Relaxed structures: I-42d AgInSe2(110) on Fm-3m RbH(100)

3 cells of AgInSe2(110) on 8 of RbH(100), with [1-10] along [011]; the film is strained by −2.7% and −4.6% in the plane and +4.3% along its normal. The learned potential PET-MAD placed the film on the substrate, for up to three pairs of terminations. DFT then relaxed up to 6 Å on each side of the interface, with the rest of the substrate held and the rest of the film rigid, and the same atoms of each slab alone.

The interface (33 Ag, 56 H, 33 In, 56 Rb and 66 Se atoms), relaxed in r2SCAN+rVV10:
244
Lattice="-8.4297 0 0 -4.2148 -16.8593 0 0 0 57.6" pbc="T T F"
Rb -8.431 -12.646 6.695
Rb -4.216 -12.646 6.695
Rb -8.431 -8.431 6.695
Rb -4.216 -8.431 6.695
Rb -8.431 -4.216 6.695
Rb -4.216 -4.216 6.695
Rb -4.216 -0.001 6.695
Rb -0.001 -0.001 6.695
H -10.543 -14.756 6.769
H -6.328 -14.756 6.769
H -10.543 -10.541 6.769
H -6.328 -10.541 6.769
H -6.328 -6.326 6.769
H -2.113 -6.326 6.769
H -6.328 -2.111 6.769
H -2.113 -2.111 6.769
H -8.432 -16.858 9.66
H -4.217 -16.858 9.66
Rb -10.527 -14.744 9.675
Rb -6.313 -14.744 9.675
H -8.432 -12.643 9.66
H -4.217 -12.643 9.66
Rb -10.527 -10.529 9.675
Rb -6.313 -10.529 9.675
H -8.432 -8.428 9.66
H -4.217 -8.428 9.66
Rb -6.313 -6.314 9.675
Rb -2.098 -6.314 9.675
H -8.432 -4.213 9.66
H -4.217 -4.213 9.66
Rb -6.313 -2.099 9.675
Rb -2.098 -2.099 9.675
H -10.537 -14.752 12.655
H -6.322 -14.752 12.655
Rb -8.43 -12.645 12.655
Rb -4.215 -12.645 12.655
H -10.537 -10.537 12.655
H -6.322 -10.537 12.655
Rb -8.43 -8.43 12.655
Rb -4.215 -8.43 12.655
H -6.322 -6.322 12.655
H -2.107 -6.322 12.655
Rb -8.43 -4.215 12.655
Rb -4.215 -4.215 12.655
H -6.322 -2.107 12.655
H -2.107 -2.107 12.655
Rb -4.215 0 12.655
Rb 0 0 12.655
Rb -10.537 -14.752 15.636
Rb -6.322 -14.752 15.636
H -8.43 -12.645 15.636
H -4.215 -12.645 15.636
Rb -10.537 -10.537 15.636
Rb -6.322 -10.537 15.636
H -8.43 -8.43 15.636
H -4.215 -8.43 15.636
Rb -6.322 -6.322 15.636
Rb -2.107 -6.322 15.636
H -8.43 -4.215 15.636
H -4.215 -4.215 15.636
Rb -6.322 -2.107 15.636
Rb -2.107 -2.107 15.636
H -4.215 0 15.636
H 0 0 15.636
H -10.537 -14.752 18.616
H -6.322 -14.752 18.616
Rb -8.43 -12.645 18.616
Rb -4.215 -12.645 18.616
H -10.537 -10.537 18.616
H -6.322 -10.537 18.616
Rb -8.43 -8.43 18.616
Rb -4.215 -8.43 18.616
H -6.322 -6.322 18.616
H -2.107 -6.322 18.616
Rb -8.43 -4.215 18.616
Rb -4.215 -4.215 18.616
H -6.322 -2.107 18.616
H -2.107 -2.107 18.616
Rb -4.215 0 18.616
Rb 0 0 18.616
H -4.25 -8.396 21.395
H -4.283 -12.64 21.496
Rb -6.263 -10.477 21.492
H -4.2 -0.034 21.523
H -4.207 -16.822 21.618
Rb -10.467 -14.721 21.57
Rb -6.398 -14.727 21.588
H -8.408 -12.45 21.585
Rb -10.674 -10.527 21.57
Rb -2.156 -6.389 21.596
Rb -6.319 -2.136 21.583
Rb -2.05 -2.133 21.629
H -8.455 -4.317 21.714
H -4.144 -4.244 21.701
Rb -6.288 -6.357 21.795
H -8.478 -8.537 21.949
Rb -4.22 -12.822 24.317
H -10.496 -14.79 24.365
H -6.391 -14.753 24.446
H -2.954 -10.242 24.355
H -6.222 -2.063 24.408
Rb -4.15 -0.112 24.406
H -2.007 -2.14 24.534
H -5.979 -6.268 24.607
Rb -12.621 -16.804 24.712
Rb -8.763 -9.551 24.752
Rb -8.136 -4.029 24.84
Rb -4.199 -4.012 24.957
Rb -4.461 -8.35 25.873
Rb -8.526 -13.802 26.083
H -7.566 -8.179 26.712
H -3.435 -13.737 26.807
Se -1.768 -5.614 27.201
Se -6.009 -11.133 27.298
Se -10.302 -16.578 27.435
Se -10.371 -10.714 27.791
In -8.079 -6.945 27.841
Se -6.128 -5.17 27.797
Se -6.253 -16.379 27.905
In -3.904 -12.486 27.941
Ag -3.847 -6.246 28.578
Ag -8.178 -0.627 28.6
Ag -8.11 -11.718 28.705
In -4.18 -0.724 28.702
Ag -1.825 -4.447 29.541
Ag -6.171 -9.845 29.587
Ag -10.421 -15.539 29.847
In -10.29 -9.532 30.094
In -6.195 -4.037 30.101
In -6.038 -15.06 30.159
Se -8.328 -13.822 30.216
Se -4.12 -8.244 30.191
Se -8.136 -8.123 30.173
Se -3.902 -2.756 30.179
Se -8.383 -2.644 30.189
Se -3.887 -13.688 30.259
Se -10.458 -16.593 32.335
Se -6.224 -16.553 32.288
Se -10.435 -10.918 32.291
Se -6.307 -10.813 32.27
Se -6.26 -5.362 32.325
Se -2.11 -5.225 32.267
Ag -4.127 -1.266 32.342
In -8.339 -12.393 32.394
Ag -8.488 -6.786 32.421
In -4.142 -6.821 32.368
In -8.366 -1.216 32.364
Ag -4.228 -12.305 32.501
In -10.413 -15.27 34.6
Ag -6.198 -15.31 34.601
Se -8.314 -13.784 34.566
Se -4.081 -13.783 34.634
Ag -10.413 -9.69 34.601
In -6.198 -9.65 34.6
Se -8.296 -8.163 34.634
Se -4.099 -8.164 34.566
Ag -6.198 -4.07 34.601
In -1.983 -4.03 34.6
Se -8.314 -2.545 34.566
Se -4.081 -2.543 34.634
Se -10.405 -16.592 36.826
Se -6.19 -10.973 36.826
Se -1.976 -5.353 36.826
Se -6.208 -16.594 36.893
Ag -8.307 -12.499 36.859
In -4.093 -12.459 36.859
Se -10.423 -10.974 36.893
Ag -4.093 -6.879 36.859
In -8.308 -6.84 36.859
Se -6.208 -5.355 36.893
Ag -8.307 -1.259 36.859
In -4.093 -1.22 36.859
Ag -10.413 -15.31 39.12
In -6.198 -15.27 39.118
Se -4.099 -13.784 39.084
Ag -6.198 -9.69 39.12
In -10.413 -9.65 39.118
Se -8.314 -8.164 39.084
Ag -1.984 -4.07 39.12
In -6.198 -4.03 39.118
Se -4.099 -2.545 39.084
Se -8.296 -13.783 39.152
Se -4.081 -8.163 39.152
Se -8.296 -2.543 39.152
Se -6.19 -16.592 41.344
Se -10.405 -10.973 41.344
Se -6.19 -5.353 41.344
Se -10.423 -16.594 41.411
In -8.308 -12.459 41.378
Ag -4.093 -12.499 41.378
Se -6.208 -10.974 41.411
Ag -8.307 -6.879 41.378
In -4.093 -6.84 41.378
Se -1.993 -5.355 41.411
Ag -4.093 -1.259 41.378
In -8.308 -1.22 41.378
In -10.413 -15.27 43.636
Ag -6.198 -15.31 43.638
Se -8.314 -13.784 43.603
Ag -10.413 -9.69 43.638
In -6.198 -9.65 43.636
Se -4.099 -8.164 43.603
Ag -6.198 -4.07 43.638
In -1.983 -4.03 43.636
Se -8.314 -2.545 43.603
Se -4.081 -13.783 43.67
Se -8.296 -8.163 43.67
Se -4.081 -2.543 43.67
Ag -8.272 -12.441 45.834
Ag -4.057 -6.821 45.834
Ag -8.272 -1.201 45.834
Se -10.359 -16.54 45.926
Se -6.201 -16.544 45.937
In -4.057 -12.436 45.867
Se -10.416 -10.924 45.937
Se -6.144 -10.92 45.926
In -8.272 -6.816 45.867
Se -6.201 -5.305 45.937
Se -1.93 -5.3 45.926
In -4.057 -1.196 45.867
Se -4.014 -13.917 47.988
Se -8.229 -8.297 47.988
Se -4.014 -2.678 47.988
In -6.287 -15.149 48.138
Se -8.459 -13.771 48.1
In -10.502 -9.529 48.138
Se -4.245 -8.152 48.1
In -6.287 -3.909 48.138
Se -8.459 -2.532 48.1
Ag -10.404 -15.633 48.476
Ag -6.189 -10.013 48.476
Ag -1.974 -4.393 48.476
Ag -4.267 -12.016 49.688
Ag -8.482 -6.396 49.688
Ag -4.267 -0.776 49.688
In -8.189 -11.881 49.81
In -3.974 -6.261 49.81
In -8.189 -0.641 49.81
Se -6.21 -16.405 50.387
Se -10.425 -10.785 50.387
Se -6.21 -5.165 50.387
Se -10.409 -16.526 50.929
Se -6.195 -10.906 50.929
Se -1.98 -5.286 50.929

The strained slab of I-42d AgInSe2(110) alone (33 Ag, 33 In and 66 Se atoms), relaxed in r2SCAN+rVV10:
132
Lattice="-8.4297 0 0 -4.2148 -16.8593 0 0 0 38.4" pbc="T T F"
Se -10.417 -16.608 7.372
Se -6.202 -10.983 7.375
Se -1.988 -5.355 7.379
Se -6.175 -16.459 7.936
Se -10.388 -10.842 7.937
Se -6.173 -5.218 7.938
In -4.204 -11.931 8.503
In -8.419 -6.306 8.504
In -4.204 -0.693 8.504
Ag -8.132 -0.802 8.648
Ag -8.128 -12.042 8.651
Ag -3.914 -6.418 8.652
Ag -10.429 -15.634 9.784
Ag -6.213 -10.017 9.79
Ag -1.999 -4.396 9.797
In -6.104 -15.2 10.188
Se -3.933 -13.805 10.238
In -10.318 -9.58 10.187
Se -8.147 -8.185 10.234
In -6.103 -3.958 10.189
Se -3.932 -2.563 10.242
Se -8.377 -13.953 10.334
Se -4.16 -8.332 10.332
Se -8.375 -2.711 10.335
Se -6.198 -16.59 12.391
Se -10.485 -16.542 12.383
Se -10.412 -10.969 12.39
Se -6.268 -10.927 12.384
Se -6.196 -5.35 12.391
Se -2.05 -5.31 12.387
In -8.335 -12.476 12.46
Ag -4.157 -12.449 12.503
In -4.119 -6.857 12.46
Ag -8.368 -6.833 12.5
In -8.334 -1.234 12.461
Ag -4.161 -1.206 12.506
In -10.408 -15.306 14.691
Ag -6.193 -15.347 14.692
Se -8.309 -13.821 14.657
Se -4.077 -13.819 14.725
Ag -10.408 -9.727 14.692
In -6.193 -9.687 14.691
Se -8.291 -8.2 14.725
Se -4.094 -8.201 14.657
Ag -6.193 -4.107 14.692
In -1.978 -4.067 14.691
Se -8.309 -2.581 14.657
Se -4.077 -2.58 14.725
Se -10.4 -16.629 16.917
Se -6.186 -11.009 16.917
Se -1.971 -5.389 16.917
Se -6.203 -16.631 16.984
Ag -8.302 -12.535 16.95
In -4.088 -12.496 16.951
Se -10.418 -11.011 16.984
In -8.303 -6.876 16.951
Ag -4.088 -6.916 16.95
Se -6.203 -5.391 16.984
Ag -8.302 -1.296 16.95
In -4.088 -1.257 16.951
Ag -10.408 -15.347 19.211
In -6.193 -15.306 19.209
Se -8.291 -13.819 19.243
Se -4.094 -13.821 19.176
In -10.408 -9.687 19.209
Ag -6.193 -9.727 19.211
Se -8.309 -8.201 19.176
Se -4.077 -8.2 19.243
In -6.193 -4.067 19.209
Ag -1.979 -4.107 19.211
Se -8.291 -2.58 19.243
Se -4.094 -2.581 19.176
Se -6.186 -16.629 21.436
Se -10.4 -11.009 21.436
Se -6.186 -5.389 21.436
Se -10.418 -16.631 21.502
In -8.303 -12.496 21.469
Ag -4.088 -12.535 21.469
Se -6.203 -11.011 21.502
Ag -8.302 -6.916 21.469
In -4.088 -6.876 21.469
Se -1.988 -5.391 21.502
In -8.303 -1.257 21.469
Ag -4.088 -1.296 21.469
In -10.408 -15.306 23.728
Ag -6.193 -15.347 23.729
Se -8.309 -13.821 23.694
Ag -10.408 -9.727 23.729
In -6.193 -9.687 23.728
Se -4.094 -8.201 23.694
Ag -6.193 -4.107 23.729
In -1.978 -4.067 23.728
Se -8.309 -2.581 23.694
Se -4.077 -13.819 23.762
Se -8.291 -8.2 23.762
Se -4.077 -2.58 23.762
Ag -8.267 -12.477 25.925
Ag -4.052 -6.857 25.925
Ag -8.267 -1.238 25.925
Se -10.354 -16.577 26.017
Se -6.196 -16.581 26.029
In -4.052 -12.473 25.958
Se -10.411 -10.961 26.029
Se -6.139 -10.957 26.017
In -8.267 -6.853 25.958
Se -6.196 -5.341 26.029
Se -1.925 -5.337 26.017
In -4.052 -1.233 25.958
Se -4.009 -13.954 28.079
Se -8.224 -8.334 28.079
Se -4.009 -2.714 28.079
In -6.282 -15.186 28.229
Se -8.455 -13.808 28.191
In -10.497 -9.566 28.229
Se -4.24 -8.188 28.191
In -6.282 -3.946 28.229
Se -8.454 -2.568 28.191
Ag -10.399 -15.669 28.568
Ag -6.184 -10.049 28.568
Ag -1.97 -4.43 28.568
Ag -4.262 -12.053 29.779
Ag -8.477 -6.433 29.779
Ag -4.262 -0.813 29.779
In -8.184 -11.917 29.901
In -3.969 -6.297 29.901
In -8.184 -0.678 29.901
Se -6.205 -16.441 30.478
Se -10.42 -10.822 30.478
Se -6.205 -5.202 30.478
Se -10.405 -16.563 31.02
Se -6.19 -10.943 31.02
Se -1.975 -5.323 31.02
